Relaxed structures: Pnma PtSi(101) on P-4m2 InGaAs2(112) [zincblende (110)]

5 cells of PtSi(101) on 3 of InGaAs2(112), with [10-1] along [11-1]; the film is strained by +1.9% and −2.9% in the plane and +0.9% along its normal. The learned potential PET-MAD placed the film on the substrate, for up to three pairs of terminations. DFT then relaxed up to 6 Å on each side of the interface, with the rest of the substrate held and the rest of the film rigid, and the same atoms of each slab alone.

The strained slab of Pnma PtSi(101) alone (60 Pt and 60 Si atoms), relaxed in r2SCAN+rVV10:
120
Lattice="0 8.3214 0 -17.5165 0 0 0 0 24" pbc="T T F"
Si -15.678 3.156 6.725
Si -12.161 3.154 6.727
Si -8.654 3.169 6.715
Si -5.16 3.174 6.705
Si -1.668 3.169 6.716
Pt -17.446 1.538 6.807
Pt -13.921 1.536 6.807
Pt -10.391 1.538 6.808
Pt -6.897 1.547 6.806
Pt -3.425 1.546 6.806
Pt -15.674 5.579 6.881
Pt -12.163 5.578 6.881
Pt -8.658 5.585 6.876
Pt -5.16 5.587 6.872
Pt -1.663 5.585 6.876
Si -15.668 7.976 7.34
Si -12.168 7.976 7.339
Si -8.668 7.978 7.34
Si -5.159 7.978 7.344
Si -1.652 7.978 7.339
Si -17.427 5.958 8.327
Si -13.918 5.957 8.325
Si -10.41 5.958 8.327
Si -6.907 5.957 8.328
Si -3.413 5.957 8.329
Si -17.422 2.407 8.96
Si -13.918 2.403 8.96
Si -10.414 2.407 8.96
Si -6.91 2.412 8.962
Si -3.409 2.412 8.962
Pt -17.417 8.291 9.229
Pt -13.918 8.289 9.23
Pt -10.422 8.291 9.229
Pt -6.918 8.293 9.223
Pt -3.403 8.293 9.224
Pt -15.668 4.016 9.272
Pt -12.168 4.016 9.272
Pt -8.665 4.023 9.274
Pt -5.16 4.026 9.277
Pt -1.654 4.023 9.273
Pt -5.161 1.65 10.85
Pt -17.42 5.848 10.772
Pt -13.917 5.846 10.771
Pt -10.415 5.847 10.772
Pt -6.912 5.853 10.773
Pt -3.406 5.852 10.773
Pt -15.671 1.65 10.852
Pt -12.168 1.65 10.852
Pt -8.665 1.651 10.851
Pt -1.657 1.651 10.851
Si -15.669 7.549 10.948
Si -12.167 7.549 10.949
Si -8.665 7.551 10.949
Si -5.159 7.551 10.946
Si -1.654 7.551 10.949
Si -15.671 4.088 11.627
Si -12.168 4.088 11.627
Si -8.664 4.088 11.627
Si -5.161 4.088 11.627
Si -1.658 4.088 11.627
Si -17.423 2.015 12.45
Si -13.919 2.015 12.45
Si -10.416 2.015 12.45
Si -6.913 2.015 12.45
Si -3.409 2.015 12.45
Si -17.421 6.841 13.119
Si -13.918 6.841 13.119
Si -10.414 6.841 13.119
Si -6.911 6.841 13.119
Si -3.408 6.841 13.119
Pt -15.669 0.208 13.315
Pt -12.166 0.208 13.315
Pt -8.662 0.208 13.315
Pt -5.159 0.208 13.315
Pt -1.656 0.208 13.315
Pt -17.426 4.41 13.258
Pt -13.923 4.41 13.258
Pt -10.42 4.41 13.258
Pt -6.916 4.41 13.258
Pt -3.413 4.41 13.258
Pt -17.419 2.018 14.82
Pt -13.916 2.018 14.82
Pt -10.412 2.018 14.82
Pt -6.909 2.018 14.82
Pt -3.406 2.018 14.82
Pt -15.676 6.113 14.863
Pt -12.173 6.113 14.863
Pt -8.67 6.113 14.863
Pt -5.166 6.113 14.863
Pt -1.663 6.113 14.863
Si -15.666 3.649 15.119
Si -12.163 3.649 15.119
Si -8.659 3.649 15.119
Si -5.156 3.649 15.119
Si -1.653 3.649 15.119
Si -15.67 0.125 15.758
Si -12.167 0.125 15.758
Si -8.663 0.125 15.758
Si -5.16 0.125 15.758
Si -1.657 0.125 15.758
Si -17.424 6.376 16.738
Si -13.921 6.376 16.738
Si -10.417 6.376 16.738
Si -6.914 6.376 16.738
Si -3.411 6.376 16.738
Pt -17.423 0.446 17.236
Pt -13.919 0.446 17.236
Pt -10.416 0.446 17.236
Pt -6.913 0.446 17.236
Pt -3.409 0.446 17.236
Si -17.423 2.878 17.337
Si -13.92 2.878 17.337
Si -10.416 2.878 17.337
Si -6.913 2.878 17.337
Si -3.41 2.878 17.337
Pt -15.677 4.524 17.261
Pt -12.174 4.524 17.261
Pt -8.67 4.524 17.261
Pt -5.167 4.524 17.261
Pt -1.664 4.524 17.261
